Relaxed structures from a DFT study of these cases:
- Mg on Ga's site with added H near the interface of amorphous SiO2 on amorphous InGaZnO4 (model 2)
- Mg on Ga's site near the interface of amorphous SiO2 on amorphous InGaZnO4 (model 2)

They can include metastable forms and reference structures, such as a clean host or a free molecule. Learned potentials proposed many of the starting structures, and made any amorphous part.

A periodic cell (Ga20In20O150Si35Zn20), relaxed in r2SCAN:
245
Lattice="11 0 0 0 11 0 0 0 26.7144" pbc="T T T"
O 6.926 1.452 0.148
In 8.353 5.787 0.086
In 10.931 9.049 0.091
O 3.486 9.083 0.145
Zn 8.971 1.162 0.23
O 7.195 3.953 0.523
Zn 10.669 3.522 0.599
O 6.663 6.91 0.732
Zn 5.828 0.157 0.939
O 6.747 9.486 0.9
O 9.677 10.562 1.033
Ga 2.488 10.543 1.106
Zn 2.613 7.59 1.23
O 9.666 7.835 1.317
Zn 2.279 2.56 1.691
O 3.901 6.258 1.666
O 4.173 0.088 1.786
O 9.483 2.415 1.774
O 1.391 9.194 1.807
O 0.964 4.085 1.993
O 9.018 5.333 2.087
O 1.56 0.865 2.168
In 8.415 9.252 2.299
Zn 10.637 6.573 2.367
Zn 10.499 0.748 2.461
In 7.837 3.439 2.567
In 5.66 6.669 2.576
O 3.475 3.34 2.916
O 1.426 6.849 2.928
In 2.769 5.253 3.144
O 6.576 2.012 3.417
Ga 4.507 10.254 3.435
O 7.403 7.637 3.464
O 6.691 5.069 3.637
Ga 1.569 8.601 3.633
O 8.868 10.84 3.605
O 3.479 8.748 3.686
O 6.307 10.172 3.73
In 0.008 3.628 3.78
Ga 8.429 5.988 3.831
Zn 4.739 2.353 3.886
Zn 1.834 0.83 4.261
O 0.07 1.652 4.264
O 9.074 4.063 4.382
O 4.37 6.227 4.409
O 10.004 6.728 4.43
O 3.786 0.621 4.475
Ga 7.299 0.643 4.461
O 0.854 10.021 4.62
O 1.494 4.645 5.073
Zn 6.812 8.648 5.112
Zn 10.029 0.121 5.186
Ga 5.694 5.161 5.312
Ga 3.65 7.682 5.439
O 1.735 7.784 5.531
O 4.538 3.588 5.559
O 8.543 1.325 5.807
O 4.971 8.967 5.943
Ga 2.704 3.622 6.1
In 0.198 6.327 6.114
O 8.214 9.492 6.147
O 6.121 0.825 6.182
O 6.587 6.677 6.188
O 2.243 1.825 6.293
In 8.953 3.277 6.362
O 6.967 4.164 6.437
Ga 1.014 9.451 6.46
In 4.22 10.972 6.461
Zn 5.789 2.641 6.84
O 3.921 6.675 7.027
O 10.911 10.931 6.952
O 9.455 5.279 7.179
Zn 7.719 0.231 7.287
O 2.611 9.868 7.274
Ga 0.779 1.461 7.426
Ga 7.618 5.726 7.431
O 10.682 2.934 7.533
Zn 5.49 7.753 7.523
O 10.807 8.265 7.45
Ga 8.979 8.758 7.618
O 2.95 4.086 7.868
O 1.061 6.037 8.177
Ga 2.969 5.938 8.384
O 8.102 7.345 8.443
O 4.333 0.713 8.509
O 7.742 2.313 8.461
Zn 10.882 4.535 8.626
Zn 3.255 2.382 8.708
O 6.296 2.571 8.77
O 8.332 10.098 8.802
O 5.392 8.856 9.029
O 1.619 1.419 9.092
O 7.148 5.126 9.208
Ga 0.651 7.794 9.226
In 3.462 9.727 9.178
O 2.562 7.717 9.553
O 4.252 5.813 9.789
Ga 8.699 6.149 9.886
O 0.515 9.572 10.014
Zn 9.81 10.538 10.031
O 9.946 1.494 10.129
Ga 8.627 2.754 10.072
Ga 5.612 4.58 10.118
O 10.319 7.064 10.242
In 5.348 1.219 10.347
O 9.549 4.397 10.255
O 4.243 3.121 10.408
In 7.001 8.896 10.351
Ga 0.654 2.013 10.514
O 1.173 3.781 10.85
O 3.529 10.72 11.037
Ga 3.753 7.126 11.118
O 7.915 7.108 11.248
O 7.396 2.172 11.296
O 6.128 10.6 11.379
Ga 2.925 3.96 11.508
O 8.743 9.737 11.552
In 1.594 10.128 11.717
O 5.898 4.761 11.939
O 5.364 7.894 11.862
Zn 10.725 4.714 11.953
O 0.93 1.106 12.07
O 3.03 5.712 12.204
In 9.719 7.972 12.267
O 2.778 8.328 12.263
In 7.646 0.366 12.558
Zn 6.956 3.404 12.841
In 4.451 9.706 12.758
O 10.878 6.35 12.866
In 6.763 6.446 12.858
O 2.907 3.299 13.231
Zn 1.572 7.072 13.184
O 0.369 9.12 13.289
O 6.228 1.839 13.608
O 10.464 3.487 13.629
O 8.175 4.748 13.604
In 1.125 2.135 13.814
O 2.509 10.555 13.784
O 9.069 0.701 13.906
O 8.25 7.62 13.876
In 3.61 5.027 14.186
O 5.693 10.46 14.234
O 5.363 6.252 14.462
Si 1.221 9.886 14.478
Si 9.286 4.087 14.615
Si 5.684 0.96 14.855
O 2.318 6.473 15.045
O 0.278 0.092 15.052
Si 9.637 10.989 15.205
O 4.219 1.466 15.342
Si 8.261 8.125 15.412
O 9.094 9.494 15.419
O 8.407 3.002 15.457
O 1.774 2.653 15.624
O 4.113 8.253 15.685
O 1.526 8.884 15.7
O 9.954 4.992 15.807
Si 5.389 7.26 15.766
O 6.693 8.173 15.856
Si 2.603 7.739 16.041
O 6.69 1.125 16.131
O 4.028 3.985 16.137
Si 3.25 2.453 16.15
Si 8.082 1.851 16.542
O 8.944 7.216 16.538
O 9.291 0.788 16.56
O 5.203 6.235 17.01
Si 9.469 5.818 17.118
Si 4.739 4.753 17.439
O 2.552 7.49 17.624
O 3.135 2.002 17.678
O 5.979 3.88 17.915
O 8.293 5.066 17.938
O 8.059 2.431 18.048
O 10.616 6.155 18.207
O 0.735 0.811 18.396
Si 7.466 3.832 18.561
O 3.661 4.831 18.616
Si 1.997 1.8 18.794
Si 2.592 7.922 19.184
O 1.374 3.212 19.273
O 9.845 9.792 19.252
O 3.007 9.464 19.431
Si 10.842 0.065 19.545
Si 10.885 6.569 19.755
O 1.151 7.562 19.799
O 2.875 1.093 19.962
O 3.665 7.043 19.994
Si 3.822 5.45 20.115
O 7.428 3.866 20.172
O 9.926 1.154 20.345
O 9.704 7.448 20.454
Si 2.552 10.606 20.502
O 0.158 5.183 20.571
Si 9.287 9.008 20.609
O 0.955 10.498 20.592
Si 1.277 4.01 20.679
O 5.295 5.241 20.663
O 2.696 4.731 21.015
O 7.695 9.06 20.97
Si 6.502 4.461 21.368
Si 9.383 0.614 21.784
O 1.007 2.879 21.8
O 9.819 10.005 21.835
O 7.76 0.557 21.878
O 3.176 10.475 21.958
O 5.84 3.277 22.244
Si 7.227 10.034 22.216
O 7.313 5.51 22.256
O 5.636 9.898 22.309
O 10.016 1.554 22.929
Si 4.378 10.625 23.005
Si 0.444 2.286 23.184
O 4.836 1.129 23.355
O 9.583 4.997 23.399
O 8.8 7.425 23.378
Si 8.233 5.903 23.522
Si 5.267 2.655 23.601
O 7.823 9.758 23.708
O 1.35 1.226 24.028
O 3.91 3.384 24.171
O 0.449 3.502 24.232
O 0.895 6.034 24.276
Si 8.841 8.69 24.391
O 3.865 9.942 24.367
Si 10.742 4.914 24.497
O 6.418 2.833 24.741
O 3.167 7.382 24.803
O 7.517 5.654 24.919
O 10.27 9.208 24.86
Si 2.009 6.404 25.392
O 5.54 8.336 25.446
Si 3.96 8.687 25.371
Si 1.159 1.281 25.652
Si 3.416 3.546 25.703
O 8.12 8.2 25.79
O 2.711 4.985 25.901
O 10.191 4.927 26.044
O 10.733 1.84 26.182
O 2.331 2.385 26.242
O 1.486 10.828 26.268
Si 6.319 2.914 26.362
Si 6.696 8.257 26.542
O 1.252 7.172 26.595
O 4.714 3.194 26.655

A periodic cell (Ga19HIn20MgO150Si35Zn20), relaxed in r2SCAN:
246
Lattice="11 0 0 0 11 0 0 0 26.7144" pbc="T T T"
In 8.397 5.782 0.085
In 10.986 9.026 0.051
Zn 9.012 1.149 0.218
O 6.981 1.44 0.155
O 3.517 9.037 0.152
O 7.246 3.946 0.523
Zn 10.713 3.503 0.609
O 6.71 6.912 0.734
O 6.798 9.489 0.889
Zn 5.907 0.182 1.041
O 9.736 10.538 0.98
Ga 2.535 10.507 1.087
Zn 2.644 7.553 1.238
O 9.728 7.799 1.278
Zn 2.335 2.555 1.699
O 3.95 6.242 1.685
O 4.204 0.052 1.789
O 9.529 2.393 1.781
O 1.425 9.17 1.804
O 1.003 4.076 2.002
O 1.594 0.848 2.119
O 9.071 5.324 2.087
In 8.491 9.23 2.246
Zn 10.7 6.538 2.333
Zn 10.54 0.725 2.438
In 7.889 3.434 2.571
In 5.714 6.668 2.574
O 3.524 3.326 2.925
O 1.476 6.826 2.933
In 2.843 5.244 3.194
O 6.578 1.997 3.312
O 7.465 7.645 3.439
Ga 4.528 10.27 3.462
O 8.927 10.81 3.543
O 6.745 5.069 3.607
Ga 1.583 8.583 3.632
O 3.488 8.773 3.717
O 6.338 10.203 3.684
In 0.066 3.629 3.796
Ga 8.482 5.978 3.836
Zn 4.795 2.397 3.994
Zn 1.902 0.792 4.169
O 0.196 1.661 4.263
Ga 7.33 0.678 4.41
O 9.143 4.064 4.391
O 4.43 6.284 4.414
O 10.055 6.742 4.409
O 3.805 0.637 4.476
O 0.858 10.021 4.588
Zn 6.872 8.716 5.035
Zn 10.091 0.156 5.147
O 1.547 4.651 5.069
Ga 5.744 5.143 5.287
Ga 3.684 7.745 5.441
O 4.554 3.683 5.54
O 1.745 7.803 5.538
O 8.614 1.345 5.627
O 5.037 9.039 5.926
O 6.15 0.967 6.099
In 0.211 6.344 6.109
O 6.682 6.675 6.089
O 8.194 9.593 6.144
Ga 2.788 3.689 6.163
O 2.502 1.862 6.439
In 9.044 3.222 6.406
O 7.041 4.179 6.351
Ga 1.034 9.506 6.442
In 4.269 0.124 6.513
O -0.001 0.034 6.929
Zn 6.125 2.665 7.147
O 9.511 5.288 7.109
O 3.944 6.811 7.056
O 2.631 9.954 7.223
Zn 7.784 0.38 7.273
Zn 5.644 7.788 7.341
Ga 0.953 1.505 7.441
O 10.919 3.025 7.401
Ga 7.672 5.696 7.377
O 10.765 8.363 7.4
Ga 8.936 8.798 7.587
O 2.801 4.319 7.882
O 8.034 2.241 8.11
O 0.964 6.133 8.151
Ga 2.908 6.139 8.408
O 8.071 7.371 8.359
O 4.851 0.014 8.539
Zn 10.892 4.557 8.606
O 5.225 2.815 8.779
O 8.281 10.087 8.82
Zn 3.24 2.79 8.931
O 1.738 1.525 9.14
O 7.191 5.087 9.104
In 3.444 9.604 9.131
Ga 0.526 7.858 9.174
O 5.384 8.29 9.194
O 2.403 7.81 9.416
H 5.122 7.372 9.489
Ga 8.534 2.744 9.795
O 4.181 5.962 9.838
Ga 8.61 6.126 9.844
Mg 5.495 4.436 10.03
O 0.431 9.623 10.014
Zn 9.765 10.607 10.019
In 5.206 1.226 10.238
O 9.915 1.536 10.178
O 9.522 4.377 10.163
O 10.205 7.121 10.199
In 7.07 8.955 10.361
Ga 0.644 1.998 10.545
O 3.925 2.903 10.827
O 1.071 3.769 10.951
O 3.468 10.613 10.987
O 7.259 2.208 11.062
O 7.833 7.116 11.216
Ga 3.766 6.976 11.345
O 6.079 10.607 11.304
O 8.722 9.766 11.561
In 1.544 10.099 11.704
Ga 2.744 3.855 11.775
Zn 10.564 4.653 11.938
O 5.743 4.813 11.979
O 5.307 7.883 11.999
O 0.937 1.093 12.109
In 9.643 7.946 12.246
O 2.686 8.249 12.211
O 2.917 5.645 12.348
In 7.606 0.471 12.421
Zn 6.803 3.426 12.7
In 4.39 9.692 12.736
O 10.768 6.305 12.823
In 6.711 6.4 12.868
Zn 1.456 7.026 13.203
O 0.324 9.04 13.29
O 6.229 1.822 13.538
O 2.69 3.338 13.525
O 8.127 4.716 13.519
O 10.377 3.446 13.643
O 8.997 0.711 13.833
O 2.47 10.46 13.765
In 0.974 2.082 13.924
O 8.182 7.595 13.874
O 5.603 10.463 14.203
In 3.559 5.057 14.308
O 5.309 6.248 14.52
Si 1.163 9.838 14.465
Si 9.192 4.082 14.587
Si 5.646 0.965 14.797
O 0.199 0.065 14.965
O 2.227 6.51 15.08
Si 9.552 10.992 15.133
O 4.199 1.52 15.287
O 8.293 3.033 15.445
Si 8.196 8.122 15.403
O 9.005 9.507 15.375
O 4.053 8.263 15.719
O 1.457 8.914 15.748
O 1.661 2.431 15.78
O 9.871 5.003 15.766
Si 5.326 7.264 15.808
O 6.64 8.166 15.886
O 6.646 1.103 16.082
Si 2.538 7.765 16.077
Si 3.192 2.401 16.171
O 3.903 3.981 16.195
O 9.254 0.818 16.483
Si 8.018 1.854 16.508
O 8.913 7.237 16.53
O 5.112 6.235 17.049
Si 9.421 5.823 17.093
Si 4.669 4.742 17.473
O 3.2 1.951 17.711
O 2.505 7.492 17.656
O 5.934 3.874 17.887
O 8.247 5.066 17.913
O 8.005 2.418 18.021
O 10.579 6.142 18.18
O 0.762 0.776 18.418
Si 7.421 3.827 18.532
O 3.635 4.806 18.684
Si 2.03 1.767 18.805
Si 2.561 7.905 19.22
O 1.401 3.182 19.272
O 9.869 9.768 19.255
O 2.981 9.443 19.47
Si 10.858 0.046 19.565
Si 10.851 6.533 19.737
O 1.12 7.523 19.822
O 2.889 1.073 19.996
O 3.64 7.031 20.027
O 7.385 3.869 20.142
Si 3.793 5.44 20.174
O 9.923 1.13 20.35
O 9.671 7.415 20.435
O 0.119 5.135 20.533
Si 2.551 10.593 20.541
Si 9.283 8.982 20.599
O 0.954 10.499 20.64
Si 1.256 3.981 20.673
O 5.258 5.232 20.743
O 7.689 9.048 20.955
O 2.649 4.73 21.058
Si 6.498 4.439 21.376
Si 9.386 0.585 21.79
O 0.982 2.846 21.79
O 9.811 9.972 21.833
O 7.763 0.537 21.885
O 3.182 10.463 21.993
O 5.876 3.231 22.247
Si 7.233 10.011 22.213
O 7.34 5.469 22.258
O 5.642 9.872 22.313
O 10.027 1.509 22.946
Si 4.396 10.602 23.026
Si 0.452 2.253 23.185
O 4.87 1.098 23.388
O 9.616 4.982 23.403
O 8.815 7.402 23.361
Si 8.259 5.878 23.52
Si 5.309 2.625 23.613
O 7.836 9.731 23.702
O 1.377 1.204 24.025
O 3.955 3.366 24.178
O 0.467 3.471 24.232
O 0.937 5.999 24.278
Si 8.868 8.668 24.373
O 3.887 9.913 24.385
Si 10.774 4.888 24.499
O 6.463 2.814 24.749
O 3.21 7.346 24.805
O 10.306 9.175 24.826
O 7.552 5.637 24.922
Si 2.051 6.37 25.392
O 5.577 8.314 25.447
Si 3.996 8.653 25.377
Si 1.203 1.258 25.651
Si 3.464 3.52 25.71
O 8.159 8.186 25.782
O 2.751 4.955 25.913
O 10.229 4.905 26.048
O 10.784 1.822 26.193
O 2.38 2.356 26.243
O 1.531 10.795 26.248
Si 6.369 2.901 26.37
Si 6.737 8.257 26.538
O 1.292 7.142 26.593
O 4.762 3.175 26.663

A periodic cell (Ga19HIn20MgO150Si35Zn20), relaxed in r2SCAN:
246
Lattice="11 0 0 0 11 0 0 0 26.7144" pbc="T T T"
In 8.377 5.763 0.096
O 3.501 9.05 0.136
In 10.972 9.016 0.076
Zn 9.005 1.142 0.235
O 6.967 1.431 0.152
O 7.228 3.931 0.538
Zn 10.704 3.497 0.617
O 6.695 6.896 0.748
O 6.779 9.47 0.91
Zn 5.878 0.157 0.987
O 9.722 10.532 1.005
Ga 2.522 10.51 1.1
Zn 2.65 7.556 1.234
O 9.708 7.797 1.31
Zn 2.327 2.543 1.72
O 3.945 6.239 1.696
O 4.204 0.038 1.789
O 9.516 2.392 1.794
O 1.422 9.164 1.809
O 0.99 4.064 2.018
O 9.05 5.309 2.108
O 1.597 0.839 2.154
In 8.464 9.225 2.277
Zn 10.68 6.535 2.358
Zn 10.537 0.717 2.455
In 7.871 3.418 2.594
In 5.707 6.646 2.601
O 1.463 6.819 2.927
O 3.51 3.322 2.954
In 2.82 5.239 3.191
O 6.578 1.99 3.374
O 7.451 7.625 3.466
Ga 4.535 10.249 3.456
Ga 1.587 8.573 3.633
O 8.907 10.81 3.561
O 6.73 5.053 3.667
O 3.491 8.754 3.713
O 6.337 10.177 3.738
In 0.034 3.608 3.799
Ga 8.47 5.964 3.851
Zn 4.79 2.393 4.01
Zn 1.892 0.809 4.24
O 0.151 1.638 4.262
O 9.117 4.042 4.421
O 4.414 6.256 4.426
O 10.047 6.702 4.444
O 3.825 0.622 4.474
Ga 7.323 0.655 4.454
O 0.867 10.003 4.604
O 1.517 4.631 5.08
Zn 6.854 8.676 5.101
Zn 10.071 0.107 5.157
Ga 5.703 5.137 5.35
Ga 3.67 7.716 5.454
O 1.74 7.758 5.523
O 4.545 3.643 5.585
O 8.609 1.328 5.675
O 5.008 9.005 5.943
Ga 2.75 3.628 6.137
In 0.23 6.312 6.143
O 6.626 6.717 6.148
O 8.259 9.538 6.124
O 6.158 0.922 6.204
O 2.379 1.802 6.32
In 9.032 3.222 6.436
Ga 1.038 9.466 6.447
In 4.254 0.059 6.486
O 7.016 4.214 6.458
O 10.974 10.978 6.939
O 3.932 6.702 7.037
O 9.523 5.274 7.143
O 2.654 9.824 7.211
Zn 7.832 0.365 7.305
Zn 6.133 2.637 7.255
Ga 7.722 5.769 7.322
Ga 0.898 1.476 7.429
O 10.884 3.006 7.448
O 10.818 8.312 7.441
Zn 5.531 7.776 7.464
Ga 8.996 8.805 7.598
O 2.766 4.152 7.89
O 8.047 2.265 8.153
O 1.039 6.107 8.208
Ga 2.974 5.973 8.406
O 8.194 7.323 8.377
O 4.366 0.456 8.543
Zn 0.026 4.488 8.7
Zn 3.335 2.547 8.826
O 8.329 10.09 8.8
O 5.347 2.846 8.942
O 1.661 1.492 9.123
O 5.409 8.65 9.097
In 3.501 9.64 9.143
O 6.951 5.311 9.191
Ga 0.631 7.846 9.22
H 6.316 6.045 9.286
O 2.523 7.774 9.537
Ga 8.524 2.714 9.848
O 4.176 5.801 9.832
Ga 8.741 6.214 9.858
O 0.504 9.635 9.992
Zn 9.792 10.546 10.021
O 9.403 4.43 10.116
O 9.861 1.497 10.271
Mg 5.304 4.269 10.311
O 10.314 7.144 10.278
In 5.122 1.223 10.376
In 6.966 8.951 10.404
Ga 0.607 1.988 10.525
O 3.792 2.897 10.824
O 0.923 3.824 10.817
O 3.524 10.627 11.04
Ga 3.694 7.094 11.115
O 7.269 2.336 11.162
O 7.86 7.095 11.226
O 6.117 10.682 11.344
O 8.697 9.748 11.538
Ga 2.593 3.946 11.666
In 1.577 10.137 11.713
O 5.31 7.9 11.884
Zn 10.499 4.699 11.966
O 0.978 1.145 12.096
O 2.855 5.731 12.184
O 5.542 4.761 12.315
In 9.655 7.99 12.31
O 2.706 8.297 12.253
In 7.685 0.522 12.396
In 4.375 9.653 12.798
Zn 6.839 3.435 12.861
O 10.763 6.331 12.884
In 6.698 6.453 12.861
Zn 1.513 6.969 13.188
O 0.288 9.141 13.245
O 2.621 3.45 13.426
O 6.244 1.772 13.542
O 8.151 4.776 13.509
O 10.361 3.458 13.627
O 9.066 0.718 13.819
O 2.464 10.497 13.785
In 1.002 2.12 13.912
O 8.15 7.668 13.889
In 3.799 5.069 14.043
O 5.563 10.433 14.262
O 5.391 6.388 14.532
Si 1.156 9.848 14.456
Si 9.196 4.106 14.588
Si 5.632 0.947 14.808
O 0.234 0.077 15.025
O 2.395 6.474 14.982
Si 9.587 0.022 15.147
O 4.196 1.57 15.247
O 8.245 3.056 15.397
Si 8.203 8.172 15.429
O 9.034 9.542 15.404
O 1.679 2.504 15.749
O 4.068 8.332 15.75
O 1.436 8.821 15.66
O 9.874 4.986 15.786
Si 5.356 7.356 15.849
Si 2.569 7.724 16.012
O 6.671 8.254 15.971
O 6.636 1.111 16.09
Si 3.213 2.487 16.13
O 3.957 4.041 16.103
O 9.257 0.878 16.468
Si 8.002 1.886 16.491
O 8.943 7.244 16.505
Si 9.428 5.837 17.099
O 5.139 6.287 17.053
Si 4.678 4.782 17.414
O 2.48 7.459 17.596
O 3.212 2.033 17.672
O 5.939 3.911 17.85
O 8.242 5.106 17.924
O 8.008 2.461 17.997
O 10.588 6.146 18.181
O 0.782 0.799 18.386
Si 7.411 3.859 18.521
O 3.642 4.816 18.629
Si 2.054 1.793 18.768
Si 2.57 7.901 19.151
O 9.892 9.787 19.24
O 1.408 3.186 19.274
O 2.983 9.445 19.393
Si 10.883 0.068 19.539
Si 10.872 6.542 19.733
O 1.146 7.524 19.798
O 2.93 1.07 19.931
O 3.667 7.045 19.956
O 7.372 3.87 20.133
Si 3.807 5.454 20.118
O 9.949 1.147 20.333
O 9.701 7.434 20.434
O 0.131 5.145 20.536
Si 2.583 10.593 20.479
Si 9.314 9.002 20.588
O 0.985 10.52 20.606
Si 1.276 3.996 20.668
O 5.264 5.245 20.71
O 2.669 4.757 21.02
O 7.722 9.062 20.952
Si 6.485 4.444 21.366
Si 9.414 0.601 21.774
O 1.024 2.873 21.805
O 9.846 9.991 21.82
O 7.791 0.547 21.882
O 3.224 10.451 21.928
O 5.849 3.245 22.244
Si 7.264 10.021 22.212
O 7.329 5.463 22.262
O 5.675 9.876 22.314
O 10.05 1.528 22.928
Si 4.407 10.595 22.996
Si 0.473 2.268 23.186
O 4.859 1.097 23.372
O 9.6 4.97 23.417
O 8.801 7.391 23.376
Si 8.243 5.868 23.528
Si 5.291 2.625 23.608
O 7.864 9.738 23.702
O 1.381 1.212 24.036
O 3.936 3.355 24.185
O 0.467 3.476 24.246
O 0.918 6.003 24.29
O 3.881 9.897 24.346
Si 8.865 8.656 24.387
Si 10.761 4.886 24.511
O 6.444 2.811 24.749
O 3.199 7.342 24.806
O 10.306 9.149 24.849
O 7.534 5.627 24.931
Si 2.039 6.37 25.398
Si 3.984 8.655 25.364
O 5.566 8.315 25.456
Si 1.191 1.261 25.66
Si 3.448 3.517 25.717
O 8.145 8.182 25.793
O 2.741 4.954 25.918
O 10.215 4.901 26.062
O 10.768 1.821 26.2
O 2.363 2.359 26.261
O 1.515 10.801 26.264
Si 6.354 2.894 26.371
O 1.286 7.14 26.604
Si 6.723 8.241 26.55
O 4.748 3.169 26.668

A periodic cell (Ga19HIn20MgO150Si35Zn20, charge +1, net moment 1 μB), relaxed in r2SCAN:
246
Lattice="11 0 0 0 11 0 0 0 26.7144" pbc="T T T"
In 8.367 5.758 0.057
In 10.97 9.05 0.077
O 3.523 9.08 0.145
Zn 9.007 1.175 0.236
O 6.965 1.446 0.175
O 7.23 3.939 0.536
Zn 10.717 3.527 0.598
O 6.697 6.893 0.73
Zn 5.856 0.135 0.92
O 6.779 9.467 0.906
O 9.718 10.571 1.024
Ga 2.528 10.536 1.1
Zn 2.655 7.589 1.22
O 9.723 7.855 1.336
Zn 2.333 2.559 1.692
O 3.937 6.257 1.679
O 4.211 0.076 1.79
O 9.543 2.433 1.808
O 1.434 9.189 1.81
O 1.007 4.094 2.008
O 9.06 5.34 2.083
O 1.603 0.863 2.17
Zn 10.69 6.564 2.334
In 8.462 9.262 2.281
Zn 10.547 0.742 2.454
In 7.879 3.447 2.582
In 5.704 6.672 2.569
O 1.459 6.843 2.945
O 3.477 3.325 2.983
In 2.798 5.252 3.148
O 6.606 2.035 3.427
O 7.442 7.657 3.449
Ga 4.539 10.264 3.446
O 6.736 5.086 3.635
Ga 1.6 8.598 3.626
O 8.898 10.853 3.581
O 3.509 8.756 3.701
In 0.025 3.605 3.764
Ga 8.477 6.01 3.81
O 6.336 10.2 3.76
Zn 4.787 2.375 3.943
Zn 1.882 0.824 4.245
O 0.129 1.645 4.281
O 9.125 4.071 4.41
O 4.402 6.24 4.405
O 10.043 6.737 4.443
O 3.826 0.63 4.479
Ga 7.337 0.67 4.465
O 0.885 10.013 4.613
O 1.519 4.631 5.08
Zn 6.853 8.694 5.106
Zn 10.047 0.11 5.171
Ga 5.717 5.175 5.303
Ga 3.682 7.702 5.436
O 1.763 7.779 5.547
O 4.588 3.607 5.599
O 8.59 1.356 5.754
O 4.983 9.008 5.953
Ga 2.746 3.612 6.101
In 0.24 6.32 6.12
O 6.612 6.778 6.108
O 8.263 9.559 6.121
O 6.143 0.914 6.224
O 2.326 1.805 6.305
In 9.011 3.283 6.421
O 7.024 4.271 6.412
In 4.255 0.028 6.476
Ga 1.047 9.465 6.451
O 10.939 10.951 6.934
Zn 5.926 2.717 6.977
O 3.957 6.662 7.013
O 9.535 5.32 7.133
Ga 7.758 5.888 7.245
Zn 7.788 0.394 7.336
O 2.637 9.904 7.254
Ga 0.833 1.464 7.407
O 10.819 2.994 7.497
Zn 5.501 7.774 7.497
O 10.827 8.305 7.451
Ga 9.009 8.854 7.607
O 2.902 4.078 7.87
O 1.077 6.057 8.173
O 7.962 2.402 8.254
Ga 2.973 5.937 8.363
O 8.168 7.38 8.39
O 4.338 0.673 8.545
Zn 0.052 4.476 8.746
Zn 3.26 2.395 8.753
H 7.234 4.238 8.775
O 8.322 10.146 8.794
O 5.782 2.892 8.903
O 7.138 5.178 9.026
O 5.393 8.829 9.021
O 1.613 1.397 9.092
Ga 0.647 7.839 9.214
In 3.477 9.744 9.168
O 2.527 7.83 9.516
O 4.079 5.792 9.831
Ga 8.759 6.158 9.813
Ga 8.602 2.658 9.965
O 0.449 9.588 10.04
Zn 9.755 10.518 10.077
O 9.933 1.453 10.222
O 9.469 4.373 10.192
Mg 5.423 4.463 10.174
O 10.345 7.054 10.23
In 5.292 1.279 10.378
In 6.936 8.875 10.388
Ga 0.655 1.972 10.523
O 3.957 2.959 10.569
O 1.046 3.8 10.769
O 3.496 10.676 11.044
Ga 3.68 7.108 11.105
O 7.316 2.176 11.2
O 7.87 7.034 11.17
O 6.081 10.628 11.334
O 8.654 9.681 11.546
Ga 2.764 3.968 11.551
In 1.567 10.107 11.719
O 5.324 7.899 11.826
Zn 10.583 4.669 11.962
O 0.984 1.115 12.083
O 5.706 4.741 12.104
O 2.912 5.72 12.215
In 9.668 7.94 12.27
O 2.727 8.296 12.257
In 7.583 0.367 12.536
Zn 6.892 3.412 12.82
In 6.714 6.406 12.823
In 4.388 9.665 12.769
O 10.808 6.316 12.853
Zn 1.525 6.995 13.198
O 2.773 3.344 13.282
O 0.312 9.103 13.255
O 8.189 4.728 13.525
O 6.205 1.814 13.558
O 10.43 3.444 13.611
O 9.057 0.676 13.829
O 8.169 7.614 13.836
O 2.48 10.49 13.782
In 1.078 2.107 13.866
In 3.682 5.03 14.128
O 5.66 10.453 14.189
O 5.351 6.309 14.462
Si 1.173 9.839 14.46
Si 9.253 4.066 14.588
Si 5.644 0.953 14.819
O 0.245 0.07 15.011
O 2.338 6.451 15.018
Si 9.6 10.975 15.15
O 4.184 1.482 15.285
O 8.338 2.995 15.405
Si 8.217 8.116 15.38
O 9.063 9.478 15.357
O 1.726 2.583 15.681
O 4.075 8.283 15.678
O 1.457 8.827 15.673
O 9.927 4.959 15.78
Si 5.357 7.296 15.775
O 6.666 8.204 15.867
Si 2.576 7.718 16.023
O 6.651 1.11 16.089
Si 3.231 2.451 16.145
O 4 3.989 16.108
O 9.253 0.787 16.492
Si 8.039 1.845 16.503
O 8.921 7.188 16.473
O 5.164 6.249 16.998
Si 9.455 5.806 17.088
Si 4.716 4.756 17.416
O 2.531 7.475 17.605
O 3.177 1.999 17.677
O 5.972 3.889 17.861
O 8.287 5.057 17.919
O 8.034 2.421 18.007
O 10.601 6.165 18.169
O 0.761 0.797 18.392
Si 7.448 3.825 18.53
O 3.662 4.814 18.612
Si 2.028 1.786 18.787
Si 2.591 7.908 19.167
O 9.869 9.788 19.248
O 1.397 3.192 19.268
O 3.006 9.449 19.415
Si 10.868 0.06 19.548
Si 10.88 6.555 19.727
O 1.156 7.537 19.787
O 2.906 1.076 19.953
O 3.678 7.036 19.965
O 7.403 3.848 20.14
Si 3.822 5.444 20.109
O 9.949 1.146 20.349
O 9.707 7.437 20.436
O 0.144 5.16 20.53
Si 2.574 10.591 20.495
Si 9.305 9 20.6
O 0.976 10.498 20.601
Si 1.279 4.003 20.663
O 5.286 5.228 20.68
O 2.685 4.743 21.007
O 7.714 9.057 20.968
Si 6.509 4.448 21.356
Si 9.411 0.601 21.788
O 1.019 2.884 21.802
O 9.839 9.989 21.834
O 7.789 0.549 21.896
O 3.204 10.457 21.95
O 7.349 5.49 22.229
Si 7.255 10.024 22.22
O 5.871 3.268 22.256
O 5.664 9.891 22.318
O 10.051 1.533 22.939
Si 4.4 10.615 23
Si 0.472 2.279 23.184
O 4.849 1.121 23.362
O 9.609 4.978 23.402
O 8.829 7.402 23.377
Si 8.255 5.881 23.504
Si 5.294 2.642 23.607
O 7.847 9.735 23.715
O 1.385 1.227 24.038
O 3.943 3.38 24.188
O 0.475 3.489 24.246
O 0.923 6.024 24.287
Si 8.871 8.669 24.385
O 3.888 9.93 24.364
Si 10.769 4.903 24.496
O 6.441 2.807 24.759
O 3.197 7.368 24.819
O 7.527 5.629 24.898
O 10.301 9.189 24.856
Si 2.037 6.392 25.401
Si 3.992 8.678 25.366
O 5.573 8.329 25.45
Si 1.191 1.281 25.658
Si 3.45 3.541 25.715
O 8.161 8.171 25.795
O 2.738 4.975 25.924
O 10.218 4.923 26.049
O 10.77 1.842 26.206
O 2.365 2.379 26.265
O 1.512 10.824 26.275
Si 6.347 2.901 26.375
Si 6.733 8.242 26.538
O 1.281 7.16 26.61
O 4.744 3.189 26.679
